Relaxed point defects in Y3InO6 (R-3)

Each is one defect in a periodic cell, named by the atoms that it adds and removes. Nearby atoms may have rearranged, and its site needn't be the most stable one. Unless it was free, the lattice is the bulk crystal's, which may come from another functional.

One interstitial Co atom (CoIn6O36Y18, charge -1, atomic moments summing to 1.8 μB), loosely relaxed in r2SCAN:
61
Lattice="4.7601 -8.2447 0 -4.7601 -8.2447 0 0 0 -11.0646" pbc="T T T"
O 1.869 -11.233 -10.369
O -0.736 -9.237 -10.365
O -1.144 -12.566 -10.315
O 3.092 -8.014 -9.752
Y 0.888 -7.681 -9.699
O -3.739 -6.929 -9.721
Y -2.371 -5.164 -9.708
Y 1.475 -3.641 -9.673
O 0.624 -1.547 -9.732
In -0.011 -11.012 -9.279
Y 3.241 -10.139 -8.921
Y -2.364 -8.59 -8.902
O -1.027 -6.796 -8.88
O -0.635 -3.961 -8.885
O 1.654 -5.734 -8.812
Y -0.885 -14.321 -8.745
O 0.775 -12.749 -8.196
O -1.882 -10.778 -8.213
O 1.113 -9.449 -8.228
In -0.023 -5.481 -7.476
Co 0.287 -0.713 -6.896
O 3.498 -9.937 -6.746
O -2.702 -8.393 -6.73
O -0.844 -14.545 -6.58
O 0.574 -7.03 -6.128
O -1.641 -5.211 -6.105
O 1.032 -4.196 -6.122
Y 0.857 -13.128 -6
Y -2.317 -10.653 -6.011
Y 1.432 -9.129 -6.037
O 1.66 -11.188 -5.051
O -0.622 -9.416 -5.08
Y -1.443 -7.299 -5.145
Y 2.281 -5.794 -5.147
Y -0.844 -3.313 -5.13
O -1.04 -12.264 -5.045
In -0.05 -16.364 -4.641
O 2.485 -7.977 -4.44
O -3.431 -6.388 -4.425
O 0.962 -2.103 -4.382
In -0.005 -10.966 -3.688
O -1.108 -7.038 -2.948
O 1.913 -5.66 -2.926
O -0.799 -3.747 -2.933
O 0.615 -12.514 -2.281
O -1.621 -10.748 -2.253
O 1.026 -9.675 -2.281
Y 2.371 -7.876 -2.266
Y -3.259 -6.337 -2.256
Y 0.903 -2.222 -2.248
In 0.009 -5.48 -1.875
Y 2.34 -11.325 -1.452
O -0.619 -14.928 -1.405
Y -1.456 -12.847 -1.414
O 3.718 -9.556 -1.376
Y -0.875 -8.781 -1.445
O -3.088 -8.457 -1.36
O 0.759 -7.231 -0.785
O -1.89 -5.275 -0.789
O 1.141 -3.96 -0.765
In -0.006 -16.467 -0.03

One interstitial Co atom (CoIn6O36Y18, atomic moments summing to 1 μB), loosely relaxed in r2SCAN:
61
Lattice="4.7601 -8.2447 0 -4.7601 -8.2447 0 0 0 -11.0646" pbc="T T T"
O 1.844 -11.262 -10.381
O -0.717 -9.254 -10.373
O -1.143 -12.592 -10.297
O 3.084 -7.997 -9.76
Y 0.882 -7.666 -9.692
O -3.735 -6.927 -9.726
Y -2.364 -5.176 -9.696
O 0.62 -1.549 -9.702
Y 1.47 -3.653 -9.65
In -0.014 -11.025 -9.262
Y 3.217 -10.154 -8.97
Y -2.337 -8.59 -8.936
O -1.012 -6.791 -8.829
O -0.639 -3.975 -8.85
Y -0.875 -14.328 -8.726
O 1.661 -5.731 -8.736
O 0.78 -12.758 -8.159
O -1.874 -10.791 -8.186
O 1.106 -9.441 -8.215
In -0.026 -5.47 -7.414
Co 0.333 -0.871 -7.131
O 3.502 -9.95 -6.798
O -2.737 -8.417 -6.775
O -0.826 -14.574 -6.526
Y 0.866 -13.121 -5.985
Y -2.338 -10.629 -6.002
Y 1.44 -9.117 -6.047
O 0.611 -7.017 -6.039
O -1.654 -5.227 -6.02
O 1.003 -4.15 -6.015
In -0.068 -16.308 -5.081
O -1.044 -12.25 -5.054
O 1.655 -11.17 -5.065
O -0.622 -9.41 -5.099
Y -1.444 -7.321 -5.128
Y 2.283 -5.758 -5.097
Y -0.872 -3.273 -5.096
O 2.718 -8.003 -4.412
O -3.549 -6.577 -4.403
O 0.8 -1.765 -4.355
In -0.009 -10.958 -3.696
O -1.121 -7.026 -2.953
O 1.915 -5.685 -2.908
O -0.762 -3.734 -2.93
O 0.63 -12.523 -2.322
O -1.638 -10.756 -2.289
O 1.024 -9.665 -2.31
Y 2.38 -7.884 -2.236
Y -3.258 -6.348 -2.236
Y 0.896 -2.213 -2.226
In 0.01 -5.478 -1.858
Y 2.337 -11.321 -1.46
O -0.606 -14.946 -1.439
Y -1.441 -12.849 -1.403
O 3.726 -9.552 -1.377
Y -0.872 -8.786 -1.442
O -3.093 -8.462 -1.367
O 0.751 -7.233 -0.783
O -1.889 -5.265 -0.789
O 1.157 -3.964 -0.753
In -0.004 -16.466 -0.019

One interstitial Co atom (CoIn6O36Y18, charge +2, atomic moments summing to 2.9 μB), loosely relaxed in r2SCAN:
61
Lattice="4.7601 -8.2447 0 -4.7601 -8.2447 0 0 0 -11.0646" pbc="T T T"
In -4.755 -8.243 -11.002
O -1.193 -12.451 -10.361
O 1.855 -11.291 -10.361
O -0.684 -9.227 -10.35
Y 0.929 -7.655 -9.685
Y -2.35 -5.23 -9.67
Y 1.398 -3.595 -9.677
O 3.192 -7.993 -9.48
O -3.785 -7.031 -9.407
O 0.56 -1.459 -9.435
In -0.004 -10.99 -9.284
Y -0.953 -14.062 -8.838
Y 3.129 -10.264 -8.85
Y -2.195 -8.638 -8.811
O -0.965 -6.822 -8.789
O 1.628 -5.656 -8.785
O -0.68 -3.995 -8.786
O 0.774 -12.713 -8.177
O -1.887 -10.807 -8.167
O 1.105 -9.453 -8.169
Co 4.711 -8.244 -7.92
In 0.002 -5.494 -7.377
O -0.668 -14.871 -6.733
O 3.713 -9.633 -6.741
O -2.969 -8.468 -6.684
Y 0.914 -13.192 -6.014
Y -2.35 -10.681 -5.997
Y 1.456 -9.105 -6.002
O 0.637 -7.033 -6.003
O -1.641 -5.273 -6.008
O 1.021 -4.187 -5.994
In -4.738 -8.244 -5.26
O -1.002 -12.341 -5.148
O 1.681 -11.198 -5.143
O -0.64 -9.449 -5.138
Y -1.445 -7.353 -5.086
Y 2.341 -5.829 -5.082
Y -0.872 -3.315 -5.077
O 2.846 -8.015 -4.442
O -3.591 -6.681 -4.435
O 0.766 -1.79 -4.435
In 0.01 -10.997 -3.744
O -1.14 -7.048 -2.928
O 1.915 -5.715 -2.932
O -0.769 -3.741 -2.931
O 0.619 -12.55 -2.359
O -1.655 -10.748 -2.369
O 1.045 -9.683 -2.357
Y 2.425 -7.912 -2.252
Y -3.293 -6.386 -2.253
Y 0.879 -2.197 -2.254
In 0.002 -5.5 -1.847
Y -1.468 -12.83 -1.45
Y 2.329 -11.349 -1.448
Y -0.854 -8.806 -1.445
O -0.616 -14.934 -1.29
O 3.731 -9.563 -1.294
O -3.099 -8.486 -1.282
O 0.807 -7.251 -0.774
O -1.92 -5.318 -0.764
O 1.116 -3.924 -0.769

One interstitial Co atom (CoIn6O36Y18, charge +4, atomic moments summing to 1 μB), loosely relaxed in r2SCAN:
61
Lattice="4.7601 -8.2447 0 -4.7601 -8.2447 0 0 0 -11.0646" pbc="T T T"
In -4.757 -8.243 -10.999
O -1.206 -12.433 -10.364
O 1.846 -11.323 -10.372
O -0.633 -9.238 -10.365
Y 0.944 -7.65 -9.667
Y -2.338 -5.24 -9.661
Y 1.393 -3.605 -9.671
In 0.003 -10.998 -9.299
O 3.303 -7.989 -9.292
O -3.814 -7.107 -9.272
O 0.519 -1.401 -9.317
Y 3.088 -10.308 -8.884
Y -2.132 -8.671 -8.868
Y -0.953 -14.004 -8.839
O -0.949 -6.842 -8.786
O 1.632 -5.646 -8.781
O -0.691 -4.003 -8.778
O 0.788 -12.714 -8.186
O -1.885 -10.811 -8.184
O 1.112 -9.453 -8.185
Co -0.001 -0.017 -7.991
In -0.001 -5.497 -7.367
O -0.525 -15.021 -6.868
O 3.765 -9.409 -6.905
O -3.236 -8.499 -6.889
Y 0.948 -13.191 -6.029
Y -2.371 -10.722 -6.027
Y 1.419 -9.072 -6.025
O 0.632 -7.014 -5.979
O -1.633 -5.288 -5.986
O 0.997 -4.189 -5.976
In 0.001 -16.468 -5.227
O -0.998 -12.374 -5.214
O 1.702 -11.166 -5.2
O -0.698 -9.437 -5.21
Y -1.405 -7.318 -5.003
Y 2.285 -5.801 -5.01
Y -0.876 -3.373 -4.998
O 2.831 -7.985 -4.464
O 0.729 -1.788 -4.478
O -3.562 -6.701 -4.447
In 0.003 -10.995 -3.784
O -1.123 -7.039 -2.89
O 1.906 -5.706 -2.893
O -0.765 -3.75 -2.892
O 0.618 -12.557 -2.405
O -1.665 -10.741 -2.418
O 1.05 -9.678 -2.407
Y 0.88 -2.186 -2.254
Y 2.427 -7.914 -2.244
Y -3.3 -6.387 -2.24
In 0.007 -5.498 -1.781
Y -1.459 -12.808 -1.451
Y 2.306 -11.352 -1.455
Y -0.834 -8.823 -1.448
O -0.612 -14.921 -1.224
O 3.714 -9.562 -1.232
O -3.086 -8.496 -1.219
O 1.116 -3.889 -0.754
O 0.839 -7.262 -0.748
O -1.936 -5.333 -0.747
